Relaxed structures from a DFT study of these cases:
- the reaction C6H6N* + H2O → aniline + OH* at a full inhibitor layer of aniline (bound by aniline + OH* → C6H6N* + H2O; 4.2 per nm²) on Cu2O(100) with 5.6 bridging OH per nm² (a model of copper's native oxide)
- H2O adsorbed on a full inhibitor layer of aniline (bound by aniline + OH* → C6H6N* + H2O; 4.2 per nm²) on Cu2O(100) with 5.6 bridging OH per nm² (a model of copper's native oxide)

They can include metastable forms and reference structures, such as a clean host or a free molecule. Learned potentials proposed many of the starting structures, and made any amorphous part.

A slab (C36Cu64H48N6O35), relaxed in r2SCAN+rVV10 with the first 56 atoms held:
189
Lattice="11.9648 0 0 0 11.9648 0 0 0 30" pbc="T T F"
H 2.984 0.804 6.008
H 8.967 0.816 6.012
H 5.975 3.802 6.002
H 11.955 3.81 6.005
H 2.991 6.791 6.003
H 8.97 6.787 6
H 5.982 9.79 6.003
H 11.963 9.783 6.015
O 5.976 2.989 6.521
O 11.957 2.994 6.521
O 2.989 5.976 6.522
O 8.971 5.975 6.521
O 5.98 8.975 6.521
O 11.962 8.967 6.53
O 2.984 11.954 6.526
O 8.966 11.963 6.525
Cu 1.565 0.014 7.71
Cu 4.402 0.014 7.711
Cu 7.549 0.019 7.712
Cu 10.384 0.017 7.71
Cu 1.411 3.013 7.706
Cu 4.558 3.011 7.706
Cu 7.394 3.013 7.707
Cu 10.54 3.014 7.707
Cu 1.57 6.001 7.707
Cu 4.406 5.999 7.709
Cu 7.552 5.999 7.706
Cu 10.388 6.001 7.708
Cu 1.416 8.988 7.714
Cu 4.563 8.997 7.707
Cu 7.397 8.995 7.708
Cu 10.542 8.988 7.713
O 5.975 0.001 8.656
O 2.984 2.989 8.651
O 8.967 2.991 8.653
O 5.98 5.982 8.652
O 11.962 5.983 8.652
O 2.992 8.972 8.655
O 8.968 8.971 8.656
O 11.957 11.963 8.655
Cu 2.983 1.487 9.713
Cu 5.978 1.505 9.71
Cu 8.969 1.488 9.714
Cu 11.959 1.503 9.708
Cu 2.985 4.491 9.708
Cu 5.98 4.481 9.716
Cu 8.97 4.493 9.71
Cu 11.96 4.482 9.714
Cu 2.989 7.469 9.715
Cu 5.978 7.486 9.708
Cu 8.969 7.469 9.718
Cu 11.961 7.485 9.71
Cu 2.986 10.476 9.71
Cu 5.977 10.463 9.717
Cu 8.969 10.476 9.71
Cu 11.958 10.46 9.715
O 0.051 2.992 10.788
O 5.993 2.993 10.789
O 2.93 5.976 10.796
O 9.032 5.977 10.803
O 6.007 8.971 10.793
O 11.957 8.972 10.79
O 2.991 11.96 10.783
O 8.907 11.958 10.779
Cu 4.495 0.012 11.839
Cu 1.488 0.06 11.838
Cu 10.409 0.075 11.826
Cu 7.514 3.019 11.824
Cu 4.464 5.973 11.812
Cu 1.509 8.946 11.831
Cu 1.556 3.018 11.85
Cu 4.524 3.014 11.893
Cu 10.521 3.003 11.852
Cu 10.53 5.941 11.889
Cu 1.487 5.96 11.949
Cu 7.516 5.975 11.853
Cu 4.511 8.932 11.868
Cu 7.507 8.907 11.867
Cu 10.485 8.924 11.895
Cu 7.416 11.962 11.858
O 11.919 0.177 12.847
O 9.012 2.998 12.891
O 5.974 5.997 12.861
O 2.992 8.879 12.915
O 5.946 0.036 12.959
O 3.027 3.022 12.956
O 8.989 8.822 12.963
O 0.006 5.947 13.05
Cu 8.881 1.364 13.742
Cu 0.086 10.526 13.715
Cu 3.135 1.358 13.78
Cu 6.184 1.678 13.824
Cu 6.115 4.435 13.845
Cu 6.031 7.584 13.823
Cu 6.062 10.339 13.808
Cu 3.233 10.494 13.783
Cu 8.974 10.457 13.812
Cu 0.373 1.641 13.887
Cu 9.206 4.528 13.9
Cu 3.14 4.614 13.907
Cu 3.196 7.3 13.876
Cu 9.228 7.255 13.925
Cu 0.091 7.627 13.859
Cu 0.25 4.355 13.993
N 0.459 9.137 14.922
O 8.871 11.912 14.928
H 1.478 9.205 14.986
O 3.322 11.905 14.97
N 6.521 3.081 15.076
N 6.408 8.946 15.064
N 0.692 2.955 15.192
H 7.532 3.169 15.2
N 9.586 5.869 15.155
N 3.534 5.963 15.165
H 7.424 8.942 15.17
H 10.601 5.796 15.252
H 4.547 5.87 15.274
H 1.687 3.109 15.355
H 4.196 11.939 15.393
H 8.015 11.91 15.403
H 10.362 1.666 15.646
H 3.973 2.517 15.626
H 3.811 8.743 15.749
H 7.089 6.53 15.893
H 1.071 6.799 15.862
H 10.236 8.123 16.085
O 6.334 0.042 16.214
C 11.9 9.463 16.209
C 5.945 2.939 16.357
C 5.844 9.076 16.352
C 10.822 2.065 16.546
C 4.598 2.592 16.514
C 0.065 2.759 16.453
C 9.035 5.827 16.464
C 2.974 6.008 16.469
C 4.47 8.978 16.582
H 1.484 10.903 16.61
C 7.722 6.224 16.723
C 1.684 6.487 16.705
C 10.748 8.855 16.701
H 6.278 0.825 16.78
H 6.284 11.245 16.818
C 0.604 10.401 17.006
H 10.854 5.096 17.346
H 7.749 9.438 17.279
H 7.79 3.313 17.406
H 4.742 5.216 17.395
C 6.679 9.362 17.443
C 6.747 3.025 17.503
C 9.841 5.432 17.536
C 0.673 3.21 17.628
H 1.599 3.773 17.572
C 3.749 5.616 17.564
H 9.326 1.236 17.822
C 10.245 1.81 17.78
H 3.053 1.958 17.845
C 4.087 2.27 17.761
C 3.948 9.155 17.854
C 7.246 6.265 18.027
C 1.203 6.614 18.003
H 2.88 9.052 18.006
C 10.296 9.141 17.985
H 6.236 6.609 18.212
H 0.212 7.022 18.162
C 0.138 10.694 18.279
H 9.434 8.607 18.373
C 6.151 9.548 18.716
C 6.221 2.728 18.755
C 9.358 5.473 18.835
C 10.969 10.06 18.781
C 10.858 2.248 18.95
C 4.895 2.332 18.893
C 0.091 2.95 18.863
C 3.262 5.735 18.858
C 4.781 9.446 18.931
H 0.661 11.432 18.878
C 8.06 5.9 19.093
C 1.989 6.244 19.089
H 6.822 9.766 19.539
H 6.866 2.801 19.624
H 10.011 5.17 19.646
H 3.892 5.43 19.687
H 0.583 3.309 19.76
H 10.617 10.281 19.781
H 10.412 2.04 19.915
H 4.495 2.073 19.865
H 4.365 9.584 19.921
H 7.684 5.945 20.107
H 1.613 6.356 20.098

A slab (C36Cu64H48N6O35), relaxed in r2SCAN+rVV10 with the first 56 atoms held:
189
Lattice="11.9648 0 0 0 11.9648 0 0 0 30" pbc="T T F"
H 2.984 0.804 6.008
H 8.967 0.816 6.012
H 5.975 3.802 6.002
H 11.955 3.81 6.005
H 2.991 6.791 6.003
H 8.97 6.787 6
H 5.982 9.79 6.003
H 11.963 9.783 6.015
O 5.976 2.989 6.521
O 11.957 2.994 6.521
O 2.989 5.976 6.522
O 8.971 5.975 6.521
O 5.98 8.975 6.521
O 11.962 8.967 6.53
O 2.984 11.954 6.526
O 8.966 11.963 6.525
Cu 1.565 0.014 7.71
Cu 4.402 0.014 7.711
Cu 7.549 0.019 7.712
Cu 10.384 0.017 7.71
Cu 1.411 3.013 7.706
Cu 4.558 3.011 7.706
Cu 7.394 3.013 7.707
Cu 10.54 3.014 7.707
Cu 1.57 6.001 7.707
Cu 4.406 5.999 7.709
Cu 7.552 5.999 7.706
Cu 10.388 6.001 7.708
Cu 1.416 8.988 7.714
Cu 4.563 8.997 7.707
Cu 7.397 8.995 7.708
Cu 10.542 8.988 7.713
O 5.975 0.001 8.656
O 2.984 2.989 8.651
O 8.967 2.991 8.653
O 5.98 5.982 8.652
O 11.962 5.983 8.652
O 2.992 8.972 8.655
O 8.968 8.971 8.656
O 11.957 11.963 8.655
Cu 2.983 1.487 9.713
Cu 5.978 1.505 9.71
Cu 8.969 1.488 9.714
Cu 11.959 1.503 9.708
Cu 2.985 4.491 9.708
Cu 5.98 4.481 9.716
Cu 8.97 4.493 9.71
Cu 11.96 4.482 9.714
Cu 2.989 7.469 9.715
Cu 5.978 7.486 9.708
Cu 8.969 7.469 9.718
Cu 11.961 7.485 9.71
Cu 2.986 10.476 9.71
Cu 5.977 10.463 9.717
Cu 8.969 10.476 9.71
Cu 11.958 10.46 9.715
O 0.017 2.993 10.789
O 6.018 2.993 10.79
O 2.954 5.976 10.796
O 9.003 5.977 10.804
O 6.004 8.974 10.788
O 11.952 8.972 10.787
O 3.023 11.959 10.782
O 8.912 11.957 10.783
Cu 1.507 0.071 11.817
Cu 10.433 0.072 11.803
Cu 1.536 3.03 11.829
Cu 4.482 5.968 11.827
Cu 1.512 8.924 11.816
Cu 4.52 0.044 11.854
Cu 7.45 0.029 11.898
Cu 4.534 3.02 11.874
Cu 7.517 3.008 11.861
Cu 10.5 3.015 11.876
Cu 10.503 5.946 11.884
Cu 1.493 5.965 11.927
Cu 7.504 5.978 11.879
Cu 4.511 8.926 11.862
Cu 7.487 8.917 11.878
Cu 10.474 8.91 11.883
O 11.941 0.192 12.83
O 3.021 3.023 12.913
O 9.009 2.985 12.943
O 5.973 6.016 12.903
O 2.994 8.844 12.9
O 5.971 0.104 12.973
O 0 5.967 13.014
O 8.977 8.803 12.953
Cu 0.113 10.499 13.635
Cu 3.019 1.357 13.727
Cu 3.147 10.489 13.728
Cu 9.045 1.318 13.761
Cu 5.999 7.622 13.845
Cu 9.166 10.406 13.825
Cu 0.304 1.678 13.882
Cu 6.292 1.685 13.921
Cu 6.157 4.459 13.893
Cu 3.128 4.586 13.903
Cu 9.149 4.555 13.912
Cu 9.219 7.246 13.928
Cu 3.178 7.264 13.867
Cu 0.098 7.628 13.854
Cu 6.077 10.434 13.862
Cu 0.229 4.386 13.967
N 0.453 9.144 14.908
O 3.11 11.899 14.922
H 1.465 9.225 15.028
O 9.185 11.852 14.978
N 6.559 3.124 15.142
N 6.34 9 15.08
N 0.617 2.999 15.192
N 3.505 5.93 15.166
N 9.543 5.879 15.189
H 7.349 8.992 15.244
H 7.556 3.245 15.331
H 4.516 5.836 15.285
H 10.553 5.772 15.309
H 1.617 3.104 15.372
H 3.936 11.935 15.426
H 4.068 2.293 15.487
H 9.991 11.882 15.515
H 10.077 2.2 15.581
H 3.73 8.713 15.641
H 7.035 6.591 15.821
H 1.041 6.782 15.841
H 7.607 11.942 15.791
O 6.654 0.168 15.907
H 10.307 8.031 16.109
C 11.799 9.563 16.123
C 5.702 9.203 16.327
C 4.596 2.45 16.427
C 5.901 2.945 16.38
C 11.924 2.865 16.441
H 1.206 11.199 16.414
C 10.609 2.397 16.511
C 8.959 5.905 16.482
C 2.93 5.968 16.463
C 4.323 9.052 16.488
C 10.689 8.897 16.637
C 7.643 6.329 16.683
C 1.641 6.456 16.689
C 0.346 10.67 16.818
H 6.406 11.788 16.773
H 7.53 9.701 17.336
H 4.678 5.145 17.405
C 6.455 9.593 17.442
H 10.742 5.2 17.456
H 3.014 1.661 17.629
C 4.008 2.095 17.63
C 0.622 3.167 17.634
C 6.567 3.172 17.587
H 1.624 3.581 17.603
H 7.565 3.597 17.575
C 3.689 5.56 17.565
C 9.729 5.56 17.597
C 9.996 2.168 17.732
C 3.715 9.292 17.713
H 8.986 1.773 17.753
H 2.646 9.148 17.811
C 10.11 9.307 17.833
C 7.128 6.447 17.968
C 1.15 6.586 17.982
C 11.717 11.086 18.001
H 6.114 6.803 18.102
H 0.162 7.006 18.132
H 9.281 8.736 18.238
C 10.614 10.408 18.517
H 0.148 11.953 18.516
C 5.847 9.839 18.665
C 4.693 2.282 18.828
C 5.964 2.844 18.795
C 4.47 9.694 18.809
C 10.671 2.438 18.918
C 11.961 2.952 18.857
C 3.191 5.683 18.854
C 9.208 5.676 18.878
C 7.908 6.131 19.075
C 1.922 6.208 19.074
H 10.16 10.733 19.445
H 6.457 10.14 19.509
H 6.506 3.025 19.717
H 3.809 5.367 19.687
H 9.831 5.408 19.724
H 4.237 2.001 19.769
H 0.533 3.196 19.768
H 3.992 9.88 19.763
H 10.192 2.26 19.873
H 7.504 6.234 20.075
H 1.539 6.322 20.081

A slab (C36Cu64H46N6O34), relaxed in r2SCAN+rVV10 with the first 56 atoms held:
186
Lattice="11.9648 0 0 0 11.9648 0 0 0 30" pbc="T T F"
H 2.984 0.804 6.008
H 8.967 0.816 6.012
H 5.975 3.802 6.002
H 11.955 3.81 6.005
H 2.991 6.791 6.003
H 8.97 6.787 6
H 5.982 9.79 6.003
H 11.963 9.783 6.015
O 5.976 2.989 6.521
O 11.957 2.994 6.521
O 2.989 5.976 6.522
O 8.971 5.975 6.521
O 5.98 8.975 6.521
O 11.962 8.967 6.53
O 2.984 11.954 6.526
O 8.966 11.963 6.525
Cu 1.565 0.014 7.71
Cu 4.402 0.014 7.711
Cu 7.549 0.019 7.712
Cu 10.384 0.017 7.71
Cu 1.411 3.013 7.706
Cu 4.558 3.011 7.706
Cu 7.394 3.013 7.707
Cu 10.54 3.014 7.707
Cu 1.57 6.001 7.707
Cu 4.406 5.999 7.709
Cu 7.552 5.999 7.706
Cu 10.388 6.001 7.708
Cu 1.416 8.988 7.714
Cu 4.563 8.997 7.707
Cu 7.397 8.995 7.708
Cu 10.542 8.988 7.713
O 5.975 0.001 8.656
O 2.984 2.989 8.651
O 8.967 2.991 8.653
O 5.98 5.982 8.652
O 11.962 5.983 8.652
O 2.992 8.972 8.655
O 8.968 8.971 8.656
O 11.957 11.963 8.655
Cu 2.983 1.487 9.713
Cu 5.978 1.505 9.71
Cu 8.969 1.488 9.714
Cu 11.959 1.503 9.708
Cu 2.985 4.491 9.708
Cu 5.98 4.481 9.716
Cu 8.97 4.493 9.71
Cu 11.96 4.482 9.714
Cu 2.989 7.469 9.715
Cu 5.978 7.486 9.708
Cu 8.969 7.469 9.718
Cu 11.961 7.485 9.71
Cu 2.986 10.476 9.71
Cu 5.977 10.463 9.717
Cu 8.969 10.476 9.71
Cu 11.958 10.46 9.715
O 0.028 2.994 10.79
O 6.011 2.995 10.793
O 2.996 5.975 10.803
O 8.977 5.976 10.807
O 0.007 8.972 10.787
O 5.995 8.973 10.784
O 2.967 11.957 10.779
O 8.944 11.958 10.779
Cu 1.471 0.068 11.839
Cu 4.462 0.067 11.841
Cu 7.451 0.069 11.844
Cu 10.441 0.069 11.836
Cu 1.539 3.02 11.842
Cu 7.522 3.021 11.844
Cu 1.519 8.914 11.836
Cu 7.5 8.915 11.844
Cu 4.527 3.015 11.876
Cu 10.509 3.017 11.873
Cu 4.511 5.944 11.863
Cu 10.495 5.948 11.863
Cu 1.517 5.965 11.913
Cu 7.497 5.966 11.917
Cu 4.509 8.922 11.868
Cu 10.487 8.922 11.875
O 5.952 0.183 12.897
O 11.934 0.185 12.888
O 3.025 2.989 12.929
O 9.009 2.992 12.928
O 3.002 8.815 12.917
O 8.983 8.816 12.927
O 0.006 5.977 12.976
O 5.984 5.976 12.978
Cu 0.123 10.479 13.667
Cu 6.108 10.479 13.676
Cu 2.998 1.339 13.772
Cu 8.989 1.34 13.77
Cu 0.042 7.63 13.844
Cu 6.01 7.631 13.843
Cu 3.099 10.442 13.778
Cu 9.093 10.439 13.792
Cu 0.287 1.69 13.914
Cu 6.283 1.689 13.915
Cu 0.218 4.406 13.949
Cu 3.128 4.55 13.917
Cu 9.111 4.556 13.912
Cu 3.215 7.236 13.875
Cu 9.205 7.239 13.881
Cu 6.205 4.405 13.95
N 0.385 9.112 14.948
O 3.025 11.867 14.948
N 6.355 9.108 14.954
O 9.022 11.872 14.952
H 1.387 9.156 15.142
N 0.586 3.036 15.201
N 6.581 3.037 15.201
N 3.513 5.891 15.176
N 9.502 5.89 15.178
H 7.357 9.143 15.152
H 4.519 5.778 15.316
H 10.508 5.774 15.32
H 1.583 3.14 15.394
H 7.577 3.149 15.395
H 3.79 11.864 15.541
H 9.787 11.879 15.544
H 4.1 2.168 15.562
H 10.056 2.205 15.566
H 1.034 6.743 15.745
H 7.017 6.724 15.728
H 10.007 8.236 15.891
H 3.998 8.25 15.885
C 5.657 9.585 16.101
C 11.652 9.588 16.097
C 5.9 2.926 16.44
C 11.873 2.927 16.442
C 4.598 2.426 16.496
C 10.563 2.446 16.5
C 2.91 5.981 16.458
C 8.895 5.983 16.457
C 4.413 9.069 16.463
C 10.415 9.061 16.466
C 1.615 6.477 16.625
C 7.596 6.47 16.613
H 7.168 11.042 16.578
H 1.185 11.064 16.561
C 0.232 10.633 16.858
C 6.209 10.622 16.869
H 4.642 5.228 17.485
H 10.627 5.247 17.499
C 0.548 3.258 17.64
C 6.53 3.278 17.639
H 1.548 3.677 17.617
H 7.524 3.711 17.617
C 3.645 5.642 17.597
C 9.627 5.655 17.602
C 3.727 9.575 17.563
C 9.729 9.562 17.567
H 2.966 1.792 17.721
H 8.925 1.831 17.727
C 3.961 2.222 17.709
C 9.928 2.244 17.714
H 2.767 9.146 17.831
H 8.775 9.123 17.841
C 1.091 6.684 17.894
C 7.063 6.681 17.878
H 0.098 7.107 17.995
H 6.066 7.097 17.971
C 5.52 11.123 17.963
C 11.506 11.132 17.952
C 4.273 10.608 18.315
C 10.267 10.604 18.312
H 5.949 11.94 18.532
H 11.929 11.957 18.516
C 4.601 2.547 18.902
C 10.578 2.548 18.906
C 5.882 3.086 18.854
C 11.868 3.066 18.857
C 3.114 5.838 18.864
C 9.085 5.855 18.865
C 1.84 6.372 19.024
C 7.807 6.381 19.014
H 3.737 11.01 19.166
H 9.729 11.004 19.164
H 3.712 5.575 19.73
H 9.679 5.6 19.736
H 0.422 3.33 19.772
H 6.391 3.368 19.769
H 4.104 2.387 19.851
H 10.083 2.388 19.857
H 1.433 6.545 20.013
H 7.394 6.556 20

A slab (C30Cu64H41N5O35), relaxed in r2SCAN+rVV10 with the first 56 atoms held:
175
Lattice="11.9648 0 0 0 11.9648 0 0 0 30" pbc="T T F"
H 2.984 0.804 6.008
H 8.967 0.816 6.012
H 5.975 3.802 6.002
H 11.955 3.81 6.005
H 2.991 6.791 6.003
H 8.97 6.787 6
H 5.982 9.79 6.003
H 11.963 9.783 6.015
O 5.976 2.989 6.521
O 11.957 2.994 6.521
O 2.989 5.976 6.522
O 8.971 5.975 6.521
O 5.98 8.975 6.521
O 11.962 8.967 6.53
O 2.984 11.954 6.526
O 8.966 11.963 6.525
Cu 1.565 0.014 7.71
Cu 4.402 0.014 7.711
Cu 7.549 0.019 7.712
Cu 10.384 0.017 7.71
Cu 1.411 3.013 7.706
Cu 4.558 3.011 7.706
Cu 7.394 3.013 7.707
Cu 10.54 3.014 7.707
Cu 1.57 6.001 7.707
Cu 4.406 5.999 7.709
Cu 7.552 5.999 7.706
Cu 10.388 6.001 7.708
Cu 1.416 8.988 7.714
Cu 4.563 8.997 7.707
Cu 7.397 8.995 7.708
Cu 10.542 8.988 7.713
O 5.975 0.001 8.656
O 2.984 2.989 8.651
O 8.967 2.991 8.653
O 5.98 5.982 8.652
O 11.962 5.983 8.652
O 2.992 8.972 8.655
O 8.968 8.971 8.656
O 11.957 11.963 8.655
Cu 2.983 1.487 9.713
Cu 5.978 1.505 9.71
Cu 8.969 1.488 9.714
Cu 11.959 1.503 9.708
Cu 2.985 4.491 9.708
Cu 5.98 4.481 9.716
Cu 8.97 4.493 9.71
Cu 11.96 4.482 9.714
Cu 2.989 7.469 9.715
Cu 5.978 7.486 9.708
Cu 8.969 7.469 9.718
Cu 11.961 7.485 9.71
Cu 2.986 10.476 9.71
Cu 5.977 10.463 9.717
Cu 8.969 10.476 9.71
Cu 11.958 10.46 9.715
O 0.007 2.993 10.79
O 6.041 2.994 10.789
O 2.976 5.975 10.793
O 8.974 5.975 10.806
O 0.002 8.972 10.792
O 6.029 8.973 10.782
O 2.95 11.959 10.784
O 8.96 11.959 10.784
Cu 4.456 0.041 11.838
Cu 1.523 2.991 11.832
Cu 4.492 5.958 11.846
Cu 1.52 8.951 11.835
Cu 1.459 0.028 11.864
Cu 10.442 0.023 11.865
Cu 7.468 0.05 11.851
Cu 4.545 2.985 11.85
Cu 7.534 3.014 11.865
Cu 10.504 3.014 11.895
Cu 1.498 5.998 11.9
Cu 7.488 5.971 11.905
Cu 10.485 5.992 11.868
Cu 7.52 8.918 11.859
Cu 10.498 8.934 11.901
Cu 4.537 8.953 11.851
O 5.957 0.134 12.888
O 11.927 0.08 12.934
O 3.031 2.936 12.883
O 3.027 8.887 12.89
O 9.011 2.996 12.964
O 5.968 5.977 12.951
O 11.963 6.046 12.973
O 8.993 8.827 12.954
Cu 0.188 10.379 13.723
Cu 6.098 10.433 13.686
Cu 2.989 1.315 13.774
Cu 9.004 1.359 13.825
Cu 3.118 4.525 13.805
Cu 3.089 7.289 13.814
Cu 9.024 10.449 13.825
Cu 3.076 10.489 13.8
Cu 0.193 1.628 13.918
Cu 6.206 1.658 13.903
Cu 0.152 4.429 13.87
Cu 6.083 4.387 13.912
Cu 9.162 4.549 13.95
Cu 9.196 7.242 13.893
Cu 5.953 7.605 13.853
Cu 0.159 7.605 13.973
O 3.117 5.893 15.05
N 6.262 9.064 14.991
O 2.978 11.889 14.999
O 8.947 11.883 14.985
N 0.521 3.046 15.106
N 0.463 9.073 15.088
N 6.47 3.027 15.169
H 1.531 3.15 15.225
N 9.489 5.904 15.202
H 7.252 9.089 15.245
H 1.452 9.176 15.317
H 7.47 3.132 15.351
H 10.49 5.846 15.396
H 3.951 5.862 15.537
H 3.915 2.39 15.567
H 6.877 6.331 15.56
H 9.675 11.838 15.622
H 3.744 11.902 15.592
H 10.089 2.118 15.847
H 3.924 8.111 15.902
H 10.042 8.224 15.925
C 5.5 9.552 16.09
C 11.648 9.618 16.147
C 5.804 2.945 16.417
C 11.901 3.124 16.396
C 8.808 6.02 16.44
C 4.275 8.985 16.443
C 4.455 2.588 16.492
C 7.436 6.276 16.491
C 10.393 9.097 16.464
H 6.91 11.117 16.54
H 1.119 11.157 16.607
C 10.645 2.576 16.663
C 5.963 10.66 16.818
C 0.153 10.729 16.865
H 1.597 4.195 17.241
C 0.641 3.724 17.447
C 3.516 9.52 17.479
C 9.615 9.669 17.464
C 6.491 3.197 17.609
H 7.525 3.521 17.57
H 10.581 5.727 17.617
C 9.517 5.941 17.641
H 2.784 2.13 17.745
C 3.821 2.446 17.717
C 6.796 6.484 17.704
H 5.732 6.695 17.717
H 2.566 9.063 17.736
H 8.65 9.232 17.701
C 5.202 11.19 17.85
C 11.339 11.295 17.864
C 10.139 2.562 17.954
H 9.179 2.094 18.14
C 3.968 10.63 18.181
C 10.079 10.776 18.165
H 5.563 0.098 18.382
H 11.71 0.197 18.398
C 0.135 3.696 18.74
C 5.847 3.071 18.833
C 4.512 2.688 18.9
C 8.872 6.143 18.853
C 7.511 6.426 18.896
H 9.473 11.226 18.942
C 10.869 3.105 19.006
H 3.369 11.057 18.977
H 0.709 4.147 19.542
H 6.401 3.283 19.741
H 9.446 6.086 19.77
H 7.013 6.596 19.842
H 4.017 2.575 19.857
H 10.478 3.08 20.016

A slab (C30Cu64H41N5O35), relaxed in r2SCAN+rVV10 with the first 56 atoms held:
175
Lattice="11.9648 0 0 0 11.9648 0 0 0 30" pbc="T T F"
H 2.984 0.804 6.008
H 8.967 0.816 6.012
H 5.975 3.802 6.002
H 11.955 3.81 6.005
H 2.991 6.791 6.003
H 8.97 6.787 6
H -0.001 9.783 6.015
H 5.982 9.79 6.003
O 5.976 2.989 6.521
O 11.957 2.994 6.521
O 2.989 5.976 6.522
O 8.971 5.975 6.521
O 5.98 8.975 6.521
O 11.962 8.967 6.53
O 2.984 11.954 6.526
O 8.966 11.963 6.525
Cu 1.565 0.014 7.71
Cu 4.402 0.014 7.711
Cu 7.549 0.019 7.712
Cu 10.384 0.017 7.71
Cu 1.411 3.013 7.706
Cu 4.558 3.011 7.706
Cu 7.394 3.013 7.707
Cu 10.54 3.014 7.707
Cu 1.57 6.001 7.706
Cu 4.406 5.999 7.708
Cu 7.552 5.999 7.706
Cu 10.388 6.001 7.708
Cu 1.416 8.988 7.714
Cu 4.563 8.997 7.706
Cu 7.397 8.995 7.708
Cu 10.542 8.988 7.713
O 5.975 0.001 8.656
O 2.984 2.988 8.651
O 8.967 2.99 8.653
O 5.98 5.982 8.652
O 11.962 5.983 8.652
O 2.992 8.972 8.655
O 8.968 8.971 8.656
O 11.957 11.963 8.655
Cu 2.983 1.487 9.714
Cu 5.978 1.505 9.71
Cu 8.969 1.488 9.714
Cu 11.958 1.503 9.708
Cu 2.985 4.491 9.708
Cu 5.98 4.481 9.716
Cu 8.97 4.493 9.71
Cu 11.96 4.482 9.714
Cu 2.989 7.469 9.715
Cu 5.978 7.486 9.708
Cu 8.969 7.469 9.718
Cu 11.961 7.485 9.71
Cu 2.986 10.476 9.71
Cu 5.977 10.464 9.717
Cu 8.969 10.476 9.71
Cu 11.958 10.46 9.715
O 0.012 2.993 10.792
O 6.019 2.993 10.79
O 2.957 5.976 10.793
O 8.952 5.974 10.807
O 0 8.972 10.792
O 6.054 8.971 10.779
O 2.943 11.961 10.785
O 8.972 11.961 10.782
Cu 4.456 0.015 11.825
Cu 7.477 0.028 11.844
Cu 1.523 2.984 11.844
Cu 1.524 8.979 11.824
Cu 4.562 8.967 11.846
Cu 1.464 0.023 11.877
Cu 10.453 0.007 11.863
Cu 4.528 2.982 11.862
Cu 7.513 3.006 11.865
Cu 10.499 3.012 11.887
Cu 1.47 6.009 11.889
Cu 4.464 5.971 11.858
Cu 7.46 5.962 11.902
Cu 10.459 5.997 11.873
Cu 7.544 8.913 11.861
Cu 10.503 8.931 11.909
O 11.93 0.048 12.942
O 5.96 0.064 12.871
O 3.023 2.946 12.911
O 8.998 2.992 12.948
O 3.041 8.955 12.867
O 5.94 5.965 12.952
O 11.938 6.058 12.975
O 9.008 8.831 12.972
Cu 0.191 10.355 13.747
Cu 6.154 10.389 13.707
Cu 3.063 1.338 13.821
Cu 9.042 1.377 13.839
Cu 3.072 4.561 13.801
Cu 3.014 7.354 13.776
Cu 3.1 10.521 13.831
Cu 9.046 10.462 13.832
Cu 0.141 1.602 13.92
Cu 6.131 1.601 13.877
Cu 0.121 4.426 13.852
Cu 6.004 4.364 13.896
Cu 9.139 7.229 13.901
Cu 6.053 7.574 13.874
Cu 9.165 4.524 13.96
Cu 0.163 7.609 13.985
O 3.051 5.963 15.012
N 6.353 9.028 15.012
O 3.037 11.912 15.04
O 8.996 11.902 14.992
N 0.511 3.032 15.075
N 6.417 2.982 15.117
H 1.53 3.092 15.132
N 0.469 9.06 15.123
H 7.43 3.064 15.229
N 9.454 5.889 15.205
H 7.336 9.081 15.284
H 10.457 5.875 15.398
H 1.456 9.176 15.357
H 2.206 5.958 15.482
H 6.804 6.065 15.587
H 3.804 11.907 15.632
H 9.734 11.851 15.617
H 3.836 2.576 15.752
H 4.119 7.88 15.941
H 10.025 8.224 15.908
H 10.122 2.145 16.026
C 5.544 9.474 16.097
C 11.64 9.602 16.173
C 5.856 2.877 16.413
C 0.013 3.159 16.398
C 8.771 5.985 16.447
C 4.366 8.81 16.444
C 7.381 6.106 16.508
C 10.374 9.089 16.461
H 6.824 11.148 16.541
C 4.492 2.656 16.617
H 1.116 11.123 16.675
C 10.74 2.636 16.776
C 5.907 10.627 16.809
C 0.141 10.703 16.908
H 1.761 4.206 17.088
H 7.738 3.208 17.387
C 0.797 3.791 17.371
C 3.544 9.314 17.448
C 9.582 9.66 17.45
C 6.687 2.983 17.534
H 10.576 5.893 17.612
C 9.496 6.006 17.642
C 6.736 6.275 17.723
H 5.655 6.359 17.739
H 2.628 8.789 17.702
H 8.609 9.229 17.666
C 5.09 11.115 17.819
C 3.983 2.518 17.901
C 11.31 11.269 17.895
H 2.926 2.317 18.032
C 10.328 2.695 18.101
C 3.893 10.471 18.132
C 10.04 10.759 18.168
H 5.378 0.052 18.346
H 11.678 0.164 18.443
H 9.384 2.244 18.382
C 0.38 3.846 18.694
C 6.172 2.859 18.815
C 8.846 6.176 18.856
C 7.464 6.321 18.907
H 3.246 10.867 18.906
H 9.422 11.208 18.936
C 4.816 2.62 19.011
C 11.128 3.289 19.071
H 1.017 4.32 19.432
H 6.838 2.964 19.665
H 9.432 6.201 19.768
H 6.959 6.456 19.855
H 4.413 2.511 20.01
H 10.803 3.323 20.103
